Relaxed structures from a DFT study of toluene adsorbed on α-cristobalite SiO2(101) with 4.9 single silanols per nm²

They can include metastable forms and reference structures, such as a clean host or a free molecule. Learned potentials proposed many of the starting structures, and made any amorphous part.

A slab (C7H24O64Si32), relaxed in r2SCAN+rVV10 with the first 40 atoms held:
127
Lattice="12.8567 0 0 -2.0524 12.6918 0 0 0 29" pbc="T T F"
H 7.08 2.814 5
H 3.353 5.987 5
H -0.375 9.16 5
H 8.755 12.333 5
H 1.73 0.184 5.474
H 10.859 3.357 5.474
H 7.132 6.53 5.474
H 3.405 9.703 5.474
O 5.86 1.102 6.332
O 2.133 4.275 6.332
O 11.262 7.448 6.332
O 7.535 10.621 6.332
Si 6.589 2.542 6.355
Si 2.862 5.715 6.355
Si -0.866 8.888 6.355
Si 8.264 12.061 6.355
Si 2.254 0.294 6.843
O 9.267 0.518 6.773
Si 11.383 3.467 6.843
O 5.539 3.691 6.773
Si 7.656 6.64 6.843
O 1.812 6.864 6.773
Si 3.929 9.813 6.843
O 10.941 10.037 6.773
O 0 2.816 6.898
O 9.129 5.989 6.898
O 5.402 9.162 6.898
O 1.675 12.335 6.898
Si 5.232 0.017 7.345
O 2.383 1.84 7.29
Si 1.505 3.19 7.345
O 11.512 5.013 7.29
Si 10.634 6.363 7.345
O 7.785 8.186 7.29
Si 6.907 9.536 7.345
O 4.058 11.358 7.29
O 7.806 2.577 7.414
O 4.078 5.75 7.414
O 0.351 8.923 7.414
O 9.48 12.096 7.414
Si 5.374 4.892 7.849
Si 9.105 1.72 7.854
O 10.408 2.673 7.865
O 6.681 5.843 7.866
Si 1.652 8.066 7.852
O 2.954 9.022 7.862
Si 10.779 11.236 7.853
O -0.776 12.193 7.864
O 5.267 0.659 8.822
O 1.498 3.816 8.835
O 10.67 6.994 8.827
O 6.941 10.177 8.824
O 5.143 4.321 9.342
O 10.584 10.648 9.345
O 8.905 1.162 9.36
O 1.479 7.502 9.355
O 9.214 5.324 10.233
O 5.51 8.481 10.225
O 1.727 11.689 10.205
Si 4.581 0.404 10.254
O 0.054 2.185 10.307
Si 0.851 3.597 10.297
Si 10.006 6.741 10.27
Si 6.276 9.909 10.262
O 3.573 1.614 10.591
O 8.979 7.948 10.587
O 5.241 11.103 10.597
O -0.142 4.818 10.652
Si 9.369 1.352 10.901
Si 5.645 4.505 10.868
Si 1.956 7.726 10.888
Si 11.057 10.861 10.88
O 7.114 3.862 11.041
O 10.836 0.733 11.141
O 3.426 7.112 11.142
O -0.322 10.259 11.122
O -1.694 12.429 11.241
O 9.469 2.911 11.322
Si 8.64 4.297 11.345
O 5.786 6.063 11.272
O 2.077 9.296 11.258
O 5.733 0.391 11.392
Si 12.381 1.111 11.405
O 2.036 3.595 11.399
O 11.15 6.76 11.407
Si 4.979 7.458 11.373
O 7.429 9.931 11.396
Si 1.218 10.657 11.354
Si 8.752 9.062 11.742
Si 5.006 12.224 11.741
O 8.316 0.544 11.832
Si 3.346 2.722 11.754
O 4.619 3.721 11.842
Si -0.354 5.952 11.8
O 0.901 6.968 11.839
O 10.016 10.067 11.832
O 8.823 5.108 12.745
O 5.226 8.157 12.828
O 1.43 11.375 12.807
O 12.544 1.71 12.904
H 6.139 8.127 13.147
H 3.26 1.041 13.227
H 0.579 1.936 13.196
O 3.048 1.981 13.17
O 8.414 8.314 13.15
H 2.323 11.312 13.172
O 4.684 11.492 13.163
O -0.483 5.319 13.281
H 8.773 7.424 13.254
H 4.995 10.585 13.268
H 6.495 2.283 13.37
H 11.565 4.84 13.494
H 8.553 4.682 13.572
H 9.231 1.365 14.224
C 6.633 2.14 14.447
H 6.714 1.066 14.62
C 9.134 2.326 14.719
H 5.732 2.51 14.938
H 11.247 2.571 14.946
C 7.858 2.859 14.928
C 10.273 3.007 15.132
C 7.76 4.098 15.572
H 6.779 4.526 15.749
C 10.161 4.239 15.771
C 8.899 4.781 15.992
H 11.048 4.769 16.096
H 8.798 5.737 16.492

A slab (C7H24O64Si32), relaxed in r2SCAN+rVV10 with the first 40 atoms held:
127
Lattice="12.8567 0 0 -2.0524 12.6918 0 0 0 29" pbc="T T F"
H 7.08 2.814 5
H 3.353 5.987 5
H -0.375 9.16 5
H 8.755 12.333 5
H 1.73 0.184 5.474
H 10.859 3.357 5.474
H 7.132 6.53 5.474
H 3.405 9.703 5.474
O 5.86 1.102 6.332
O 2.133 4.275 6.332
O 11.262 7.448 6.332
O 7.535 10.621 6.332
Si 6.589 2.542 6.355
Si 2.862 5.715 6.355
Si -0.866 8.888 6.355
Si 8.264 12.061 6.355
Si 2.254 0.294 6.843
O 9.267 0.518 6.773
Si 11.383 3.467 6.843
O 5.539 3.691 6.773
Si 7.656 6.64 6.843
O 1.812 6.864 6.773
Si 3.929 9.813 6.843
O 10.941 10.037 6.773
O 0 2.816 6.898
O 9.129 5.989 6.898
O 5.402 9.162 6.898
O 1.675 12.335 6.898
Si 5.232 0.017 7.345
O 2.383 1.84 7.29
Si 1.505 3.19 7.345
O 11.512 5.013 7.29
Si 10.634 6.363 7.345
O 7.785 8.186 7.29
Si 6.907 9.536 7.345
O 4.058 11.358 7.29
O 7.806 2.577 7.414
O 4.078 5.75 7.414
O 0.351 8.923 7.414
O 9.48 12.096 7.414
Si 1.647 8.065 7.849
Si 9.104 1.717 7.853
O 10.407 2.673 7.864
Si 5.377 4.893 7.854
O 6.681 5.846 7.865
O 2.954 9.016 7.866
Si 10.781 11.239 7.852
O -0.774 12.195 7.862
O 5.267 0.657 8.823
O 1.539 3.833 8.822
O 10.627 6.99 8.834
O 6.942 10.165 8.827
O 8.908 1.13 9.345
O 1.417 7.496 9.343
O 5.176 4.335 9.358
O 10.605 10.677 9.355
O 0.057 2.162 10.201
O 5.491 8.492 10.236
O 1.791 11.646 10.221
Si 4.603 0.384 10.261
Si 0.854 3.571 10.253
O 9.187 5.351 10.302
Si 9.98 6.765 10.296
Si 6.281 9.91 10.271
O 3.563 1.574 10.598
O -0.158 4.779 10.592
O 5.252 11.115 10.591
O 8.983 7.982 10.654
Si 9.383 1.34 10.88
Si 5.642 4.52 10.899
Si 1.917 7.675 10.87
Si 11.085 10.895 10.888
O 3.387 7.033 11.042
O 10.86 0.738 11.117
O 7.11 3.902 11.134
O -0.299 10.284 11.134
O 9.489 2.906 11.247
O 5.74 6.078 11.325
Si 4.914 7.465 11.347
O 2.057 9.231 11.281
O -1.653 12.463 11.265
O 5.757 0.409 11.395
Si 12.401 1.135 11.353
O 2.007 3.559 11.389
Si 8.654 4.281 11.402
O 11.165 6.764 11.397
O 7.427 9.931 11.407
Si 1.253 10.628 11.371
Si 3.33 2.697 11.74
Si 5.026 12.231 11.744
O 8.343 0.543 11.833
O 4.59 3.708 11.83
Si -0.383 5.889 11.753
O 0.892 6.886 11.84
Si 8.777 9.119 11.801
O 10.035 10.13 11.839
O 5.099 8.276 12.746
O -0.247 1.858 12.804
O 1.495 11.333 12.825
O 8.813 4.888 12.898
H 2.407 11.302 13.148
H 0.646 1.797 13.17
O 3.007 1.968 13.162
H -0.476 4.207 13.224
O -0.683 5.148 13.169
H 9.704 5.112 13.193
O 4.686 11.487 13.153
H 3.311 1.058 13.265
O 8.646 8.488 13.283
H 5.047 10.598 13.261
H 2.748 5.429 13.351
H 7.845 7.995 13.49
H 4.827 7.851 13.573
H 5.447 4.518 14.216
C 2.859 5.321 14.435
H 2.91 4.252 14.647
C 5.361 5.479 14.711
H 1.957 5.728 14.893
H 7.476 5.699 14.943
C 4.091 6.028 14.917
C 6.507 6.146 15.127
C 4.006 7.267 15.561
H 3.029 7.707 15.734
C 6.407 7.38 15.766
C 5.152 7.937 15.984
H 7.3 7.899 16.093
H 5.061 8.894 16.484

A slab (C7H24O64Si32), relaxed in r2SCAN+rVV10 with the first 40 atoms held:
127
Lattice="12.8567 0 0 -2.0524 12.6918 0 0 0 29" pbc="T T F"
H 7.08 2.814 5
H 3.353 5.987 5
H -0.375 9.16 5
H 8.755 12.333 5
H 1.73 0.184 5.474
H 10.859 3.357 5.474
H 7.132 6.53 5.474
H 3.405 9.703 5.474
O 5.86 1.102 6.332
O 2.133 4.275 6.332
O 11.262 7.448 6.332
O 7.535 10.621 6.332
Si 6.589 2.542 6.355
Si 2.862 5.715 6.355
Si -0.866 8.888 6.355
Si 8.264 12.061 6.355
Si 2.254 0.294 6.843
O 9.267 0.518 6.773
Si 11.383 3.467 6.843
O 5.539 3.691 6.773
Si 7.656 6.64 6.843
O 1.812 6.864 6.773
Si 3.929 9.813 6.843
O 10.941 10.037 6.773
O 0 2.816 6.898
O 9.129 5.989 6.898
O 5.402 9.162 6.898
O 1.675 12.335 6.898
Si 5.232 0.017 7.345
O 2.383 1.84 7.29
Si 1.505 3.19 7.345
O 11.512 5.013 7.29
Si 10.634 6.363 7.345
O 7.785 8.186 7.29
Si 6.907 9.536 7.345
O 4.058 11.358 7.29
O 7.806 2.577 7.414
O 4.078 5.75 7.414
O 0.351 8.923 7.414
O 9.48 12.096 7.414
Si 1.646 8.065 7.848
Si 9.105 1.718 7.856
O 10.408 2.673 7.864
Si 5.377 4.895 7.855
O 6.683 5.844 7.864
O 2.953 9.015 7.866
Si 10.782 11.239 7.853
O -0.774 12.195 7.862
O 5.255 0.649 8.829
O 1.539 3.831 8.823
O 10.647 6.992 8.831
O 6.951 10.16 8.83
O 1.398 7.487 9.334
O 8.908 1.155 9.358
O 5.172 4.356 9.366
O 10.607 10.675 9.356
O 0.075 2.142 10.201
O 5.494 8.477 10.218
O 1.779 11.64 10.239
Si 4.6 0.374 10.272
Si 0.856 3.56 10.251
O 9.204 5.318 10.254
Si 9.986 6.74 10.277
Si 6.289 9.89 10.273
O 3.568 1.568 10.621
O -0.175 4.752 10.59
O 8.972 7.943 10.629
O 5.264 11.099 10.593
Si 9.376 1.344 10.899
Si 5.634 4.539 10.908
Si 1.911 7.658 10.857
Si 11.076 10.882 10.894
O 3.384 7.018 10.995
O 10.858 0.753 11.127
O 7.107 3.926 11.132
O -0.309 10.272 11.148
O 9.47 2.905 11.306
Si 4.894 7.473 11.342
O 2.048 9.213 11.271
O -1.667 12.447 11.283
O 5.762 0.391 11.397
Si 12.404 1.13 11.36
O 2.009 3.566 11.388
Si 8.652 4.294 11.388
O 5.733 6.088 11.366
O 11.153 6.739 11.398
O 7.434 9.896 11.411
Si 1.246 10.61 11.382
Si 3.33 2.705 11.748
Si -0.389 5.869 11.745
Si 5.029 12.209 11.748
O 8.342 0.529 11.84
O 4.594 3.709 11.834
O 0.884 6.864 11.824
Si 8.781 9.07 11.786
O 10.018 10.109 11.829
O 5.035 8.326 12.717
O -0.237 1.863 12.805
O 1.496 11.289 12.844
O 8.817 4.991 12.854
H 0.656 1.799 13.171
O 2.987 2.01 13.181
H -0.464 4.196 13.229
O -0.68 5.135 13.168
H 9.717 5.059 13.198
O 8.666 8.383 13.246
H 5 10.539 13.218
H 2.41 11.256 13.159
O 4.694 11.454 13.152
H 3.352 1.134 13.348
H 8.371 7.468 13.278
H 4.84 7.898 13.564
H 2.367 5.208 13.777
H 4.738 4.717 14.246
C 2.96 5.912 14.349
C 4.297 5.637 14.613
H 1.346 7.311 14.582
H 6.973 5.643 14.79
C 2.385 7.096 14.799
C 5.091 6.542 15.324
C 3.159 8.001 15.516
C 6.539 6.248 15.588
H 7.119 7.167 15.684
C 4.5 7.727 15.773
H 2.723 8.929 15.867
H 5.103 8.447 16.317
H 6.657 5.689 16.52

A slab (C7H24O64Si32), relaxed in r2SCAN+rVV10 with the first 40 atoms held:
127
Lattice="12.8567 0 0 -2.0524 12.6918 0 0 0 29" pbc="T T F"
H 7.08 2.814 5
H 3.353 5.987 5
H -0.375 9.16 5
H 8.755 12.333 5
H 1.73 0.184 5.474
H 10.859 3.357 5.474
H 7.132 6.53 5.474
H 3.405 9.703 5.474
O 5.86 1.102 6.332
O 2.133 4.275 6.332
O 11.262 7.448 6.332
O 7.535 10.621 6.332
Si 6.589 2.542 6.355
Si 2.862 5.715 6.355
Si -0.866 8.888 6.355
Si 8.264 12.061 6.355
Si 2.254 0.294 6.843
O 9.267 0.518 6.773
Si 11.383 3.467 6.843
O 5.539 3.691 6.773
Si 7.656 6.64 6.843
O 1.812 6.864 6.773
Si 3.929 9.813 6.843
O 10.941 10.037 6.773
O 0 2.816 6.898
O 9.129 5.989 6.898
O 5.402 9.162 6.898
O 1.675 12.335 6.898
Si 5.232 0.017 7.345
O 2.383 1.84 7.29
Si 1.505 3.19 7.345
O 11.512 5.013 7.29
Si 10.634 6.363 7.345
O 7.785 8.186 7.29
Si 6.907 9.536 7.345
O 4.058 11.358 7.29
O 7.806 2.577 7.414
O 4.078 5.75 7.414
O 0.351 8.923 7.414
O 9.48 12.096 7.414
Si 10.776 11.238 7.849
Si 9.107 1.72 7.853
O 10.408 2.677 7.862
Si 5.377 4.891 7.853
O 6.679 5.847 7.864
Si 1.65 8.066 7.853
O 2.953 9.019 7.864
O -0.774 12.189 7.865
O 5.27 0.65 8.825
O 1.532 3.829 8.826
O 10.668 7.01 8.82
O 6.902 10.164 8.834
O 5.185 4.307 9.347
O 10.546 10.662 9.341
O 8.937 1.155 9.356
O 1.453 7.503 9.355
O 0.11 2.137 10.239
O 9.192 5.342 10.205
O 1.755 11.679 10.231
Si 4.605 0.399 10.269
Si 0.873 3.565 10.269
Si 9.984 6.754 10.252
O 5.463 8.531 10.307
Si 6.256 9.945 10.297
O 3.583 1.61 10.585
O -0.16 4.758 10.612
O 8.967 7.958 10.589
O 5.26 11.163 10.651
Si 9.414 1.379 10.889
Si 5.661 4.52 10.882
Si 1.922 7.701 10.893
Si 11.053 10.844 10.866
O -0.334 10.203 11.037
O 10.883 0.763 11.147
O 7.138 3.918 11.121
O 3.387 7.078 11.136
O 5.767 6.086 11.247
O 9.535 2.948 11.258
O 2.03 9.262 11.3
Si 1.191 10.642 11.339
O -1.666 12.402 11.267
O 5.75 0.415 11.406
Si 12.437 1.105 11.38
O 2.032 3.591 11.398
Si 8.68 4.312 11.355
O 11.139 6.754 11.386
Si 4.931 7.459 11.404
O 7.442 9.947 11.398
Si 3.356 2.721 11.742
Si -0.395 5.894 11.742
O 8.357 0.622 11.84
O 4.62 3.726 11.835
O 0.87 6.898 11.829
Si 8.749 9.067 11.751
O 10.028 10.058 11.841
Si 5.05 12.298 11.799
O 1.38 11.444 12.743
O -0.17 1.784 12.843
O 8.893 5.031 12.807
O 5.083 8.062 12.903
H 0.748 1.768 13.149
O 3.018 1.972 13.15
H 9.789 4.974 13.168
O -0.736 5.198 13.176
H 8.658 7.386 13.224
H 5.975 8.278 13.204
O 8.451 8.327 13.168
H 3.384 1.085 13.255
H -0.36 4.328 13.347
O 4.922 11.663 13.279
H 4.142 11.132 13.471
H 1.146 10.997 13.571
H 2.503 7.67 14.122
H 0.058 8.003 14.181
H 11.035 9.584 14.441
C 2.088 8.542 14.613
C 0.712 8.733 14.646
H 4.01 9.321 15.168
C 2.938 9.475 15.198
C 0.154 9.859 15.258
C -1.334 10.055 15.295
H -1.598 11.114 15.3
C 2.4 10.6 15.814
C 1.021 10.791 15.84
H 11.099 9.61 16.2
H 3.054 11.337 16.266
H 0.608 11.676 16.314
